Relaxed structures from a DFT study of a Si dangling bond (backed by two N and one O) near the interface of Si2N2O on Si(001)

They can include metastable forms and reference structures, such as a clean host or a free molecule. Learned potentials proposed many of the starting structures, and made any amorphous part.

A reaction's end (H11N51O25Si161), relaxed in r2SCAN:
248
Lattice="11.5491 0 0 0 11.5491 0 -0.0578 0.2343 28.0609" pbc="T T T"
O 7.397 7.467 0.107
N 11.304 0.291 0.158
N 3.497 3.367 0.354
Si 9.49 3.921 0.708
Si 6.527 11.49 0.663
Si 1.348 0.386 0.923
Si 5.103 3.713 0.916
Si 5.938 7.599 0.883
Si 1.421 7.727 0.907
Si 9.682 0.116 0.981
Si 10.517 7.799 0.979
Si 2.064 4.043 1.129
Si 1.895 9.816 2.042
Si 5.808 1.815 2.095
Si 9.641 5.872 2.076
Si 5.969 9.638 2.084
Si 9.515 2.075 2.249
Si 5.62 5.696 2.209
Si 9.769 9.673 2.228
Si 1.665 2.124 2.432
Si 1.942 5.972 2.389
Si 3.906 9.762 3.371
Si 3.809 1.925 3.485
Si 7.672 5.809 3.461
Si 7.616 1.994 3.589
Si 11.483 5.779 3.605
Si 7.796 9.617 3.554
Si 0.09 9.749 3.614
Si 11.347 2.054 3.748
Si 3.852 5.926 3.701
Si 3.835 0.048 4.88
Si 3.842 3.881 4.878
Si 7.681 3.933 4.907
Si 7.691 7.709 4.911
Si 11.536 7.769 4.92
Si 3.873 7.902 4.913
Si 7.704 11.58 4.901
Si 11.515 0.08 5.008
Si 11.476 3.953 5.059
Si 1.931 0.073 6.291
Si 5.764 0.061 6.252
Si 1.933 3.895 6.274
Si 5.751 3.938 6.256
Si 9.546 3.935 6.349
Si 1.93 7.787 6.271
Si 5.776 7.806 6.298
Si 9.608 7.752 6.301
Si 9.581 11.596 6.331
Si 5.769 2.007 7.61
Si 1.943 5.829 7.612
Si 5.739 5.845 7.639
Si 1.927 1.995 7.652
Si 9.587 1.991 7.67
Si 9.588 5.843 7.695
Si 1.903 9.7 7.654
Si 5.767 9.726 7.663
Si 9.58 9.679 7.685
Si -0.013 1.997 8.998
Si 3.853 2.02 8.994
Si 7.662 2.004 9.018
Si 0.014 5.8 8.983
Si 3.826 5.818 9.015
Si 7.652 5.835 9.033
Si -0.015 9.691 9.02
Si 3.834 9.715 9.02
Si 7.662 9.722 9.056
Si 0.008 7.722 10.322
Si 3.828 7.754 10.333
Si -0.012 0.091 10.366
Si 3.841 0.125 10.368
Si 7.664 0.117 10.412
Si -0.001 3.897 10.398
Si 3.822 3.903 10.417
Si 7.666 3.901 10.415
Si 7.647 7.765 10.362
Si 9.617 7.727 11.638
Si 9.619 0.103 11.73
Si 1.917 0.161 11.725
Si 5.723 7.723 11.711
Si 1.92 7.758 11.695
Si 5.731 0.125 11.776
Si 1.898 3.896 11.816
Si 5.738 3.878 11.794
Si 9.617 3.89 11.765
Si 1.908 9.74 12.956
Si 5.697 9.673 12.99
Si 9.629 9.653 12.95
Si 5.752 5.812 13.117
Si 1.925 5.869 13.115
Si 9.579 5.857 13.06
Si 9.661 1.978 13.181
Si 1.892 1.994 13.264
Si 5.723 2.007 13.259
Si 7.67 9.536 14.207
Si 3.774 9.695 14.342
Si 0.003 9.822 14.283
Si 11.497 5.989 14.391
Si 7.738 1.933 14.53
Si 3.854 5.797 14.509
Si 7.682 5.771 14.473
Si -0.029 2.035 14.696
Si 3.791 1.982 14.711
Si 7.66 11.361 15.595
Si 7.604 7.744 15.736
Si 3.78 7.798 15.72
Si -0.016 7.994 15.67
Si 7.824 3.882 15.907
Si 0.002 4.187 15.851
Si 3.796 11.438 15.914
Si 11.442 11.487 15.947
Si 3.806 4.001 16.087
Si 9.562 8.215 16.913
Si 5.845 10.687 16.896
Si 1.859 7.861 17.085
Si 5.652 8.172 17.062
Si 5.894 3.664 17.223
Si 9.366 11.112 17.167
Si 9.74 4.414 17.327
Si 1.798 4.641 17.331
Si 1.829 11.095 17.267
O 9.28 1.006 17.993
N 1.686 6.301 18.031
N 1.918 9.435 17.983
N 9.102 9.584 18.054
N 6.079 2.188 18.259
H 10.085 3.341 18.283
O 5.319 7.262 18.429
O 1.494 3.494 18.486
Si 9.772 6.577 18.471
N 1.923 0.642 18.616
N 6.308 4.689 18.618
Si 6.145 0.489 18.726
N 8.26 7.148 19.093
Si 1.728 2.193 19.416
Si 5.5 5.971 19.42
Si 8.843 1.455 19.478
Si 6.638 3.259 19.5
Si 8.299 8.842 19.482
N 4.851 11.2 19.606
Si 3.307 0.324 19.735
Si 1.113 6.557 19.687
N 11.017 7.041 19.654
Si 1.659 9.443 19.691
N 7.493 0.473 19.869
H 7.911 6.667 19.917
O 6.813 9.378 19.922
N 3.372 2.039 19.958
N 8.239 3.014 19.959
N 4.104 5.127 19.986
O 0.072 9.651 19.997
O 10.118 1.162 20.433
N 2.102 7.9 20.353
N 2.513 10.606 20.622
Si 4.113 3.401 20.654
Si 10.85 8.41 20.72
Si 5.505 9.993 20.745
O 5.707 3.115 20.84
N 1.331 5.304 20.775
O 6.274 6.461 20.827
N 0.803 2.481 20.932
N 9.228 8.784 20.948
Si 2.993 5.464 21.23
N 4.726 8.571 21.428
Si 7.487 0.328 21.585
Si 10.84 2.063 21.577
Si 8.428 3.265 21.674
O 10.041 3.492 21.776
Si 1.332 3.897 21.775
Si 3.067 8.125 21.844
N 3.047 3.866 21.861
N 6.028 11.116 21.986
H 7.69 4.439 22.119
Si 5.909 7.444 22.101
O -0.009 8.246 22.185
Si 2.424 10.735 22.311
N 8.71 10.976 22.336
N 8.03 1.769 22.477
N 3.054 6.556 22.514
Si 8.689 9.292 22.489
O 3.608 0.204 22.646
N 7.164 8.484 22.743
O 1.045 11.383 22.823
N 2.619 9.238 23.04
Si 5.115 0.311 23.198
N 10.743 1.419 23.199
Si 9.128 0.721 23.397
N 5.167 2.021 23.374
H 6.044 2.523 23.417
N 0.802 4.263 23.432
N 5.388 6.37 23.454
H 6.734 8.885 23.579
Si 11.151 8.126 23.756
Si 0.798 1.053 23.859
N 2.181 2.095 23.949
O 7.958 6.088 23.851
N 10.566 6.544 23.926
N 9.747 9.148 23.931
Si 3.782 5.932 23.967
Si 3.863 2.577 24.28
N 3.496 4.273 24.41
Si 11.331 5.135 24.417
Si 1.885 3.654 24.641
Si 6.539 5.971 24.597
H 2.417 10.949 24.621
Si 9.231 5.994 24.797
Si 2.302 9.5 24.788
N 5.377 11.352 24.803
N 0.933 8.289 24.852
N 8.502 11.585 24.898
N 9.873 4.395 24.994
H 5.189 10.403 25.111
O 6.56 4.469 25.206
Si 9.178 10.052 25.281
O 0.516 0.688 25.425
N 3.218 6.684 25.408
O 3.71 9.15 25.661
O 6.439 7.098 25.78
N 0.645 5.584 25.88
Si 1.538 7.008 25.853
N 4.098 2.062 25.964
Si 5.395 0.968 26.059
N 6.83 1.965 26.144
O 8.047 9.21 26.108
O 8.938 6.726 26.22
N 9.753 1.788 26.295
N 1.619 3.267 26.32
O 10.351 10.539 26.322
Si 8.228 1.003 26.355
Si 9.741 3.486 26.422
Si 10.92 0.546 26.534
Si 6.86 3.637 26.588
Si 7.702 7.713 26.598
Si 3.655 7.821 26.613
N 1.643 10.176 26.611
H 1.798 11.175 26.584
H 0.667 9.969 26.795
Si 2.935 2.481 27.138
Si 0.784 4.457 27.239
N 8.352 3.915 27.355
N 2.073 7.62 27.394
H 2.188 9.819 27.379
O 5.429 11.65 27.451
O 5.762 4.253 27.562
H 10.066 8.177 27.625
N 10.777 4.003 27.678
O 2.378 1.077 27.814
O 4.758 7.908 27.757
N 8.127 0.311 27.996

A reaction's end (H11N51O25Si161), relaxed in r2SCAN:
248
Lattice="11.5491 0 0 0 11.5491 0 -0.0578 0.2343 28.0609" pbc="T T T"
O 7.31 7.469 0.074
N 11.371 0.232 0.173
N 3.543 3.282 0.399
Si 9.52 3.933 0.743
Si 6.557 11.474 0.65
Si 1.429 0.277 0.899
Si 1.295 7.622 0.912
Si 5.859 7.598 0.867
Si 9.732 0.091 0.985
Si 5.13 3.682 0.967
Si 10.434 7.773 1.015
Si 2.099 3.962 1.165
Si 1.898 9.715 1.993
Si 5.843 1.78 2.114
Si 9.61 5.854 2.128
Si 5.954 9.627 2.072
Si 9.56 2.054 2.245
Si 5.589 5.693 2.219
Si 9.757 9.663 2.25
Si 1.704 2.026 2.424
Si 1.905 5.906 2.412
Si 3.891 9.721 3.358
Si 3.834 1.886 3.496
Si 7.635 5.79 3.479
Si 7.655 1.966 3.59
Si 11.461 5.734 3.638
Si 7.777 9.604 3.554
Si 0.104 9.704 3.599
Si 11.383 2.005 3.744
Si 3.824 5.901 3.713
Si 3.841 3.85 4.881
Si 7.674 3.906 4.909
Si 7.681 7.696 4.915
Si 11.536 7.74 4.926
Si 3.868 7.878 4.919
Si 3.832 11.556 4.879
Si 7.706 11.557 4.907
Si 11.522 11.583 5.004
Si 11.476 3.901 5.068
Si 1.933 3.87 6.278
Si 5.747 3.91 6.26
Si 9.541 3.902 6.35
Si 9.604 7.733 6.3
Si 1.927 7.769 6.278
Si 5.77 7.787 6.304
Si 1.931 11.597 6.293
Si 5.761 11.585 6.251
Si 9.586 11.564 6.33
Si 5.76 1.982 7.612
Si 1.943 5.808 7.612
Si 5.739 5.823 7.638
Si 1.924 1.972 7.654
Si 9.58 1.962 7.67
Si 9.588 5.819 7.688
Si 1.902 9.682 7.66
Si 5.766 9.707 7.667
Si 9.579 9.656 7.69
Si -0.019 1.982 8.996
Si 3.847 2.004 8.996
Si 7.656 1.983 9.017
Si 0.012 5.786 8.979
Si 3.826 5.802 9.014
Si 7.653 5.817 9.028
Si -0.017 9.677 9.023
Si 3.833 9.702 9.023
Si 7.66 9.706 9.058
Si 0.006 7.708 10.319
Si 3.828 7.74 10.331
Si 3.837 0.113 10.37
Si 7.66 0.103 10.415
Si -0.005 3.885 10.395
Si 3.818 3.89 10.416
Si 7.663 3.885 10.412
Si 7.646 7.749 10.359
Si -0.018 11.629 10.366
Si 9.615 7.72 11.634
Si 9.615 0.098 11.731
Si 1.911 0.156 11.724
Si 1.918 7.749 11.69
Si 5.722 7.714 11.707
Si 5.726 0.118 11.777
Si 1.893 3.89 11.813
Si 5.734 3.871 11.791
Si 9.614 3.884 11.763
Si 9.626 9.646 12.946
Si 1.903 9.733 12.949
Si 5.693 9.666 12.984
Si 5.748 5.807 13.115
Si 1.919 5.866 13.111
Si 9.576 5.853 13.056
Si 9.659 1.976 13.181
Si 1.887 1.991 13.26
Si 5.72 2.004 13.257
Si 7.667 9.536 14.199
Si 3.769 9.696 14.332
Si 0.001 9.821 14.277
Si 11.492 5.995 14.388
Si 7.734 1.937 14.527
Si 3.848 5.804 14.504
Si 7.679 5.772 14.468
Si -0.031 2.039 14.696
Si 3.784 1.985 14.707
Si 7.657 11.363 15.584
Si 7.596 7.747 15.729
Si 3.768 7.807 15.714
Si -0.022 8 15.673
Si 0.001 4.197 15.85
Si 7.823 3.888 15.904
Si 3.79 11.44 15.904
Si 11.441 11.488 15.939
Si 3.799 4.01 16.077
Si 9.549 8.226 16.906
Si 5.84 10.693 16.882
Si 5.644 8.184 17.049
Si 1.853 7.879 17.091
Si 5.886 3.681 17.209
Si 9.363 11.119 17.156
Si 9.739 4.426 17.324
Si 1.799 4.665 17.326
Si 1.827 11.103 17.262
O 9.295 1.028 17.963
N 1.693 6.322 18.037
N 1.906 9.451 17.997
N 9.09 9.595 18.051
N 6.076 2.2 18.243
H 10.089 3.361 18.288
O 5.305 7.285 18.42
O 1.493 3.514 18.473
Si 9.764 6.591 18.464
N 1.93 0.662 18.601
N 6.285 4.709 18.608
Si 6.151 0.501 18.706
N 8.252 7.158 19.092
Si 8.848 1.477 19.444
Si 1.725 2.213 19.399
Si 5.484 5.997 19.414
Si 6.627 3.277 19.482
Si 8.284 8.854 19.479
N 11.017 7.066 19.634
N 4.852 11.225 19.592
Si 3.312 0.357 19.715
Si 1.113 6.579 19.692
Si 1.655 9.471 19.707
N 7.517 0.47 19.833
N 8.226 3.025 19.938
H 7.908 6.679 19.92
O 6.794 9.377 19.94
N 3.368 2.07 19.953
N 4.095 5.163 20.001
O 0.073 9.679 20.04
O 10.112 1.184 20.415
N 2.092 7.933 20.376
N 2.526 10.645 20.626
Si 4.109 3.437 20.653
Si 10.836 8.418 20.716
Si 5.489 10.023 20.744
O 5.702 3.138 20.822
N 1.334 5.324 20.774
O 6.246 6.512 20.817
N 0.797 2.496 20.899
N 9.216 8.803 20.939
Si 2.986 5.503 21.254
Si 7.528 0.329 21.548
N 4.69 8.628 21.473
Si 10.832 2.094 21.552
Si 8.41 3.271 21.654
O 10.021 3.517 21.749
Si 1.341 3.896 21.754
N 3.055 3.896 21.873
Si 3.022 8.179 21.89
N 6.052 11.162 21.947
H 7.666 4.439 22.105
Si 5.883 7.478 22.102
O 11.496 8.181 22.181
Si 2.443 10.811 22.306
N 8.725 10.977 22.343
N 8.026 1.77 22.457
N 3.019 6.604 22.543
Si 8.688 9.29 22.492
O 3.665 0.221 22.686
N 7.168 8.471 22.753
O 1.12 11.534 22.823
Si 5.194 0.431 23.137
N 2.536 9.316 23.082
N 10.72 1.457 23.18
N 5.127 2.138 23.324
Si 9.126 0.734 23.394
H 5.997 2.644 23.434
N 0.762 4.192 23.365
N 5.363 6.396 23.446
Si 11.085 8.005 23.742
H 6.858 8.676 23.703
O 7.905 6.051 23.848
Si 0.764 1.17 23.86
N 10.471 6.437 23.879
N 9.732 9.101 23.934
N 2.164 2.19 23.985
Si 3.768 5.995 23.993
Si 3.824 2.68 24.263
Si 11.239 5.014 24.303
N 3.457 4.353 24.446
Si 6.494 5.998 24.608
H 2.701 0.541 24.71
N 5.586 11.473 24.727
Si 1.829 3.788 24.756
Si 9.168 5.927 24.803
N 0.872 7.998 24.796
Si 1.947 9.485 24.751
H 0.715 10.246 24.843
H 6.07 10.604 24.904
N 8.553 11.597 24.914
N 9.81 4.327 25
H 3.835 10.996 25.117
N 2.838 11.187 25.146
O 6.521 4.521 25.272
Si 9.229 10.048 25.286
O 0.516 0.786 25.424
N 3.247 6.728 25.444
N 0.801 5.27 25.681
O 6.417 7.182 25.733
Si 1.521 6.819 25.795
N 4.166 2.084 25.932
Si 5.508 1.052 26.032
O 3.014 9.18 26.037
O 8.07 9.226 26.111
H 2.613 11.328 26.125
N 6.929 2.024 26.155
O 8.894 6.702 26.21
O 10.395 10.519 26.329
Si 8.292 1.009 26.387
N 9.81 1.775 26.383
N 1.683 3.141 26.403
Si 9.754 3.468 26.464
Si 10.985 0.505 26.556
Si 6.895 3.681 26.633
Si 7.684 7.731 26.585
Si 3.413 7.803 26.758
Si 3.012 2.392 27.172
Si 0.841 4.339 27.273
N 8.383 3.94 27.4
N 1.873 7.312 27.442
O 5.513 11.677 27.389
O 5.793 4.254 27.624
N 10.795 4.06 27.683
H 9.977 8.129 27.66
O 2.496 0.94 27.808
O 4.619 7.945 27.791
N 8.163 0.289 28.008

A reaction's end (H11N51O25Si161), relaxed in r2SCAN:
248
Lattice="11.5491 0 0 0 11.5491 0 -0.0578 0.2343 28.0609" pbc="T T T"
O 7.408 7.482 0.114
N 11.273 0.307 0.184
N 3.489 3.328 0.357
Si 9.481 3.917 0.723
Si 6.507 11.469 0.666
Si 1.342 0.362 0.897
Si 5.092 3.692 0.918
Si 5.951 7.573 0.903
Si 1.447 7.764 0.895
Si 9.655 0.111 0.998
Si 10.535 7.8 0.979
Si 2.062 4.02 1.137
Si 1.903 9.82 2.04
Si 5.8 1.798 2.098
Si 9.654 5.872 2.079
Si 5.96 9.621 2.09
Si 5.633 5.671 2.222
Si 9.77 9.665 2.234
Si 9.496 2.071 2.26
Si 1.662 2.096 2.421
Si 1.955 5.977 2.36
Si 3.901 9.757 3.379
Si 3.801 1.916 3.486
Si 7.684 5.796 3.468
Si 7.603 1.986 3.599
Si 11.502 5.778 3.595
Si 7.794 9.607 3.556
Si 0.097 9.75 3.614
Si 11.345 2.043 3.741
Si 3.851 5.919 3.695
Si 3.837 0.043 4.886
Si 3.841 3.876 4.875
Si 7.682 3.925 4.915
Si 7.691 7.7 4.913
Si -0.008 7.766 4.915
Si 3.873 7.892 4.913
Si 7.701 11.57 4.905
Si 11.513 0.076 5.011
Si 11.483 3.948 5.047
Si 1.93 0.069 6.292
Si 5.764 0.056 6.257
Si 1.933 3.889 6.272
Si 5.749 3.935 6.257
Si 9.554 3.927 6.345
Si 9.612 7.746 6.297
Si 1.931 7.782 6.271
Si 5.775 7.8 6.299
Si 9.58 11.591 6.333
Si 5.771 2.004 7.611
Si 1.943 5.823 7.61
Si 5.739 5.84 7.64
Si 1.929 1.991 7.652
Si 9.59 1.987 7.671
Si 9.591 5.836 7.691
Si 1.905 9.695 7.654
Si 5.768 9.72 7.665
Si 9.582 9.672 7.684
Si -0.011 1.993 8.999
Si 3.855 2.017 8.994
Si 7.665 2.003 9.017
Si 0.015 5.796 8.982
Si 3.825 5.814 9.014
Si 7.654 5.831 9.029
Si -0.013 9.686 9.019
Si 3.835 9.711 9.02
Si 7.664 9.717 9.055
Si 0.009 7.717 10.321
Si 3.829 7.75 10.332
Si -0.01 0.087 10.365
Si 3.844 0.122 10.367
Si 7.667 0.114 10.409
Si 0.001 3.894 10.398
Si 3.824 3.9 10.417
Si 7.668 3.899 10.415
Si 7.649 7.761 10.36
Si 9.619 7.724 11.636
Si 9.621 0.101 11.728
Si 1.92 0.159 11.724
Si 5.724 7.719 11.708
Si 1.921 7.755 11.693
Si 5.734 0.122 11.774
Si 1.9 3.894 11.815
Si 5.74 3.877 11.793
Si 9.619 3.889 11.765
Si 9.631 9.65 12.948
Si 1.91 9.737 12.954
Si 5.699 9.669 12.986
Si 5.754 5.811 13.118
Si 1.927 5.868 13.114
Si 9.582 5.856 13.06
Si 9.663 1.976 13.179
Si 1.894 1.992 13.261
Si 5.727 2.006 13.256
Si 7.672 9.53 14.202
Si 3.777 9.694 14.339
Si 0.005 9.823 14.28
Si 11.5 5.99 14.391
Si 7.74 1.931 14.529
Si 3.856 5.8 14.508
Si 7.685 5.769 14.473
Si -0.026 2.036 14.693
Si 3.793 1.982 14.707
Si 7.661 11.355 15.588
Si 7.609 7.742 15.737
Si 3.785 7.8 15.721
Si -0.01 7.996 15.669
Si 0.005 4.187 15.85
Si 7.827 3.879 15.907
Si 3.798 11.439 15.908
Si 11.443 11.49 15.943
Si 3.807 4.002 16.081
Si 9.569 8.214 16.912
Si 5.846 10.685 16.89
Si 1.865 7.87 17.086
Si 5.658 8.172 17.063
Si 5.893 3.666 17.217
Si 9.366 11.11 17.16
Si 9.745 4.412 17.328
Si 1.803 4.646 17.325
Si 1.831 11.104 17.261
O 9.264 1.01 17.975
N 1.693 6.305 18.029
N 1.917 9.447 17.988
N 9.113 9.584 18.055
N 6.071 2.189 18.256
H 10.094 3.34 18.285
O 5.327 7.268 18.436
O 1.5 3.507 18.489
Si 9.781 6.576 18.47
N 1.928 0.654 18.608
N 6.304 4.69 18.613
Si 6.141 0.489 18.718
N 8.27 7.146 19.095
Si 1.733 2.203 19.413
Si 5.507 5.973 19.422
Si 8.835 1.461 19.46
Si 6.632 3.26 19.495
Si 8.315 8.84 19.482
N 4.847 11.195 19.603
Si 3.308 0.333 19.729
Si 1.12 6.56 19.681
N 11.027 7.047 19.654
Si 1.654 9.46 19.693
N 7.49 0.475 19.861
N 8.234 3.018 19.949
H 7.923 6.665 19.919
O 6.83 9.382 19.918
N 3.376 2.044 19.957
N 4.107 5.134 19.99
O 0.071 9.655 20.012
N 2.113 7.912 20.342
O 10.121 1.169 20.403
N 2.488 10.641 20.633
Si 4.114 3.406 20.654
Si 10.859 8.405 20.731
Si 5.52 9.99 20.734
O 5.707 3.12 20.839
N 1.331 5.316 20.781
O 6.287 6.45 20.832
N 0.806 2.487 20.93
N 9.237 8.774 20.955
Si 2.994 5.464 21.232
N 4.75 8.56 21.404
Si 10.834 2.069 21.55
Si 7.491 0.323 21.574
Si 8.424 3.266 21.665
O 10.038 3.498 21.759
Si 1.326 3.907 21.782
Si 3.102 8.112 21.799
N 3.041 3.867 21.855
N 6.034 11.107 21.979
H 7.688 4.438 22.118
Si 5.926 7.435 22.105
O 0.012 8.243 22.194
Si 2.429 10.765 22.319
N 8.715 10.971 22.327
N 8.032 1.767 22.462
N 3.066 6.562 22.515
Si 8.702 9.288 22.494
O 3.619 0.21 22.669
N 7.177 8.475 22.75
N 2.674 9.246 22.987
O 1.071 11.307 22.979
Si 5.137 0.302 23.202
N 10.745 1.407 23.155
Si 9.125 0.719 23.386
N 5.175 2.01 23.367
H 6.046 2.519 23.445
N 0.807 4.288 23.448
N 5.388 6.372 23.465
H 6.76 8.847 23.606
Si 11.173 8.124 23.768
Si 0.773 1.079 23.864
N 2.165 2.097 23.932
O 7.958 6.088 23.858
N 10.57 6.549 23.943
N 9.769 9.155 23.935
Si 3.785 5.9 23.972
Si 3.857 2.546 24.266
N 3.514 4.238 24.379
Si 11.327 5.138 24.449
Si 1.897 3.65 24.633
Si 6.54 5.968 24.608
Si 2.457 9.266 24.674
Si 9.229 5.998 24.807
N 1.003 8.24 24.838
N 5.43 11.35 24.803
N 8.49 11.595 24.886
N 9.862 4.393 25.003
H 5.338 10.386 25.101
O 6.556 4.463 25.208
Si 9.173 10.063 25.277
O 0.408 0.829 25.434
N 2.423 10.786 25.369
N 3.189 6.552 25.458
O 3.876 8.908 25.52
H 1.628 11.329 25.62
O 6.441 7.084 25.797
N 4.085 2.039 25.949
N 0.582 5.598 25.938
Si 1.536 6.972 25.897
H 3.159 10.929 26.035
Si 5.398 0.97 26.059
O 8.033 9.21 26.084
N 6.817 1.972 26.16
O 8.941 6.736 26.225
N 9.704 1.795 26.331
N 1.631 3.291 26.311
O 10.325 10.561 26.321
Si 8.203 0.996 26.361
Si 9.717 3.488 26.437
Si 10.876 0.554 26.571
Si 6.849 3.645 26.6
Si 3.684 7.723 26.626
Si 7.703 7.718 26.604
Si 2.921 2.457 27.129
H 1.218 9.916 27.134
Si 0.769 4.439 27.257
N 8.336 3.943 27.369
N 2.099 7.659 27.385
H 0.54 9.908 27.434
O 5.411 11.64 27.446
O 5.735 4.254 27.559
H 10.068 8.182 27.629
N 10.765 3.972 27.694
O 2.34 1.046 27.765
O 4.764 7.835 27.786
N 8.102 0.291 28
